Relaxed structures from a DFT study of C2H2 adsorbed on bare NiSi(010), in the setting Pnma, whose b is the shortest axis

They can include metastable forms and reference structures, such as a clean host or a free molecule. Learned potentials proposed many of the starting structures, and made any amorphous part.

A slab (C2H2Ni40Si40), relaxed in rev-vdW-DF2 with the first 32 atoms held:
84
Lattice="10.2708 0 0 0 11.1947 0 0 0 28.252" pbc="T T F"
Si 4.219 0.472 5.045
Si 9.354 0.472 5.045
Si 1.651 2.326 5.045
Si 6.787 2.326 5.045
Ni 5.093 3.853 5.045
Ni 10.229 3.853 5.045
Ni 2.526 4.543 5.045
Ni 7.661 4.543 5.045
Si 4.219 6.07 5.045
Si 9.354 6.07 5.045
Si 1.651 7.924 5.045
Si 6.787 7.924 5.045
Ni 5.093 9.451 5.045
Ni 10.229 9.451 5.045
Ni 2.526 10.139 5.045
Ni 7.661 10.139 5.045
Ni 2.609 1.055 6.734
Ni 7.745 1.055 6.734
Ni 0.041 1.744 6.734
Ni 5.177 1.744 6.734
Si 3.484 3.271 6.734
Si 8.62 3.271 6.734
Si 0.916 5.125 6.734
Si 6.052 5.125 6.734
Ni 2.609 6.652 6.734
Ni 7.745 6.652 6.734
Ni 0.041 7.341 6.734
Ni 5.177 7.341 6.734
Si 3.484 8.869 6.734
Si 8.62 8.869 6.734
Si 0.916 10.723 6.734
Si 6.052 10.723 6.734
Si 1.63 7.986 8.349
Si 4.212 0.503 8.434
Si 1.62 2.296 8.432
Si 6.763 2.293 8.443
Ni 5.079 3.819 8.428
Ni 10.211 3.819 8.421
Ni 2.508 4.5 8.429
Ni 7.642 4.511 8.408
Si 4.211 6.005 8.362
Si 9.322 6.023 8.358
Si 6.775 7.975 8.377
Ni 10.206 9.492 8.408
Ni 2.515 10.171 8.404
Ni 7.649 10.178 8.412
Si 9.345 0.521 8.459
Ni 5.08 9.493 8.45
Ni 2.596 6.664 9.934
Ni 0.024 7.336 9.944
Si 0.893 5.169 10.034
Ni 7.75 6.682 10.006
Ni 5.173 7.319 9.976
Si 3.457 8.81 10.041
Ni 2.605 1.063 10.116
Si 8.658 3.28 10.142
Si 6.076 5.154 10.067
Si 8.612 8.858 10.057
Si 0.944 10.705 10.143
Ni 7.743 1.087 10.171
Ni 0.051 1.702 10.242
Ni 5.159 1.719 10.183
Si 3.473 3.255 10.167
Si 6.065 10.747 10.173
Ni 5.049 3.972 11.633
Ni 10.219 3.962 11.643
Ni 2.461 4.685 11.583
Ni 7.678 4.663 11.626
Ni 10.2 9.323 11.617
Ni 5.029 9.354 11.568
Ni 2.437 9.919 11.65
Si 6.785 2.549 11.714
Si 4.23 6.113 11.695
Si 9.449 6.137 11.75
Si 6.79 7.9 11.71
Ni 7.616 10.043 11.665
Si 4.104 0.282 11.773
Si 9.353 0.272 11.767
Si 1.677 2.46 11.83
Si 1.624 7.747 11.75
C 3.541 0.996 13.419
C 2.439 1.787 13.419
H 4.038 0.724 14.359
H 2.047 2.176 14.37

A slab (C2H2Ni40Si40), relaxed in vdW-DF2 with the first 32 atoms held:
84
Lattice="10.5823 0 0 0 11.5342 0 0 0 29.1088" pbc="T T F"
Si 4.347 0.486 5.198
Si 9.638 0.486 5.198
Si 1.701 2.396 5.198
Si 6.992 2.396 5.198
Ni 5.248 3.97 5.198
Ni 10.54 3.97 5.198
Ni 2.602 4.68 5.198
Ni 7.894 4.68 5.198
Si 4.347 6.254 5.198
Si 9.638 6.254 5.198
Si 1.701 8.164 5.198
Si 6.992 8.164 5.198
Ni 5.248 9.738 5.198
Ni 10.54 9.738 5.198
Ni 2.602 10.447 5.198
Ni 7.894 10.447 5.198
Ni 2.688 1.087 6.938
Ni 7.98 1.087 6.938
Ni 0.043 1.796 6.938
Ni 5.334 1.796 6.938
Si 3.59 3.37 6.938
Si 8.881 3.37 6.938
Si 0.944 5.28 6.938
Si 6.236 5.28 6.938
Ni 2.688 6.854 6.938
Ni 7.98 6.854 6.938
Ni 0.043 7.564 6.938
Ni 5.334 7.564 6.938
Si 3.59 9.138 6.938
Si 8.881 9.138 6.938
Si 0.944 11.048 6.938
Si 6.236 11.048 6.938
Si 1.66 2.407 8.648
Si 4.319 6.209 8.631
Si 9.588 6.222 8.62
Si 1.664 8.208 8.619
Si 6.962 8.204 8.638
Ni 2.608 10.432 8.647
Ni 7.904 10.44 8.648
Si 4.326 0.477 8.652
Si 9.625 0.494 8.679
Si 6.955 2.406 8.655
Ni 5.255 3.987 8.668
Ni 10.538 3.981 8.665
Ni 2.605 4.629 8.69
Ni 7.894 4.64 8.654
Ni 5.255 9.788 8.704
Ni 10.535 9.782 8.656
Si 0.917 5.356 10.341
Ni 2.647 6.891 10.302
Ni 5.308 7.517 10.347
Ni 10.574 7.531 10.3
Si 3.578 9.049 10.34
Ni 2.671 1.116 10.359
Ni 7.972 1.144 10.389
Ni 5.311 1.739 10.428
Si 3.6 3.288 10.427
Si 8.925 3.322 10.406
Si 6.278 5.338 10.372
Ni 7.953 6.921 10.359
Si 8.886 9.107 10.366
Si 0.969 11.085 10.398
Si 6.275 11.119 10.425
Ni 0.038 1.723 10.507
Ni 2.548 4.716 11.821
Ni 5.183 9.753 11.836
Ni 5.237 4.029 11.883
Ni 10.541 4.03 11.908
Ni 7.912 4.692 11.896
Ni 10.515 9.722 11.892
Ni 2.518 10.273 11.892
Ni 7.869 10.406 11.931
Si 6.986 2.564 12.044
Si 4.317 6.151 12.017
Si 6.948 8.282 12.039
Si 4.197 0.324 12.085
Si 9.617 0.333 12.125
Si 1.716 2.518 12.137
Si 9.671 6.181 12.075
Si 1.615 8.136 12.088
C 3.606 1.057 13.727
C 2.497 1.84 13.729
H 4.098 0.798 14.664
H 2.109 2.222 14.675

A slab (C2H2Ni40Si40), relaxed in RPBE with the first 32 atoms held:
84
Lattice="10.3644 0 0 0 11.2968 0 0 0 28.5096" pbc="T T F"
Si 4.257 0.476 5.091
Si 9.44 0.476 5.091
Si 1.666 2.347 5.091
Si 6.848 2.347 5.091
Ni 5.14 3.889 5.091
Ni 10.322 3.889 5.091
Ni 2.549 4.584 5.091
Ni 7.731 4.584 5.091
Si 4.257 6.125 5.091
Si 9.44 6.125 5.091
Si 1.666 7.996 5.091
Si 6.848 7.996 5.091
Ni 5.14 9.537 5.091
Ni 10.322 9.537 5.091
Ni 2.549 10.232 5.091
Ni 7.731 10.232 5.091
Ni 2.633 1.065 6.795
Ni 7.816 1.065 6.795
Ni 0.042 1.759 6.795
Ni 5.224 1.759 6.795
Si 3.516 3.301 6.795
Si 8.699 3.301 6.795
Si 0.924 5.171 6.795
Si 6.107 5.171 6.795
Ni 2.633 6.713 6.795
Ni 7.816 6.713 6.795
Ni 0.042 7.408 6.795
Ni 5.224 7.408 6.795
Si 3.516 8.95 6.795
Si 8.699 8.95 6.795
Si 0.924 10.82 6.795
Si 6.107 10.82 6.795
Si 4.258 5.944 8.334
Si 9.434 5.945 8.332
Si 1.661 8.174 8.331
Si 6.845 8.186 8.339
Si 4.254 0.571 8.546
Si 1.636 2.264 8.537
Ni 5.12 3.788 8.533
Ni 10.292 3.786 8.528
Ni 2.51 4.48 8.502
Ni 7.698 4.466 8.518
Ni 10.286 9.645 8.509
Ni 5.107 9.663 8.543
Ni 2.531 10.326 8.496
Ni 7.709 10.343 8.542
Si 9.434 0.593 8.599
Si 6.834 2.237 8.572
Ni 2.63 6.731 9.773
Ni 7.811 6.733 9.783
Ni 0.037 7.379 9.782
Ni 5.222 7.394 9.786
Si 0.908 5.24 10.082
Si 6.083 5.265 10.085
Si 3.481 8.86 10.073
Si 8.671 8.863 10.08
Ni 2.61 1.097 10.277
Si 3.481 3.353 10.345
Si 1.003 10.738 10.345
Ni 7.77 1.105 10.428
Ni 5.168 1.729 10.38
Si 8.784 3.356 10.367
Si 6.052 10.8 10.428
Ni 0.037 1.685 10.487
Si 6.781 2.831 11.734
Ni 2.506 5.027 11.718
Ni 7.731 5.016 11.694
Ni 5.054 9.126 11.724
Ni 10.305 9.09 11.691
Ni 10.344 4.181 11.814
Ni 5.043 4.256 11.767
Si 4.34 6.527 11.778
Si 9.591 6.451 11.772
Si 1.734 7.507 11.809
Si 6.917 7.626 11.753
Ni 2.454 9.762 11.818
Ni 7.644 9.883 11.776
Si 9.402 11.29 11.786
Si 4.045 0.13 11.923
Si 1.733 2.63 11.988
C 2.575 1.92 13.549
C 3.58 0.997 13.552
H 4.055 0.714 14.5
H 2.274 2.367 14.507
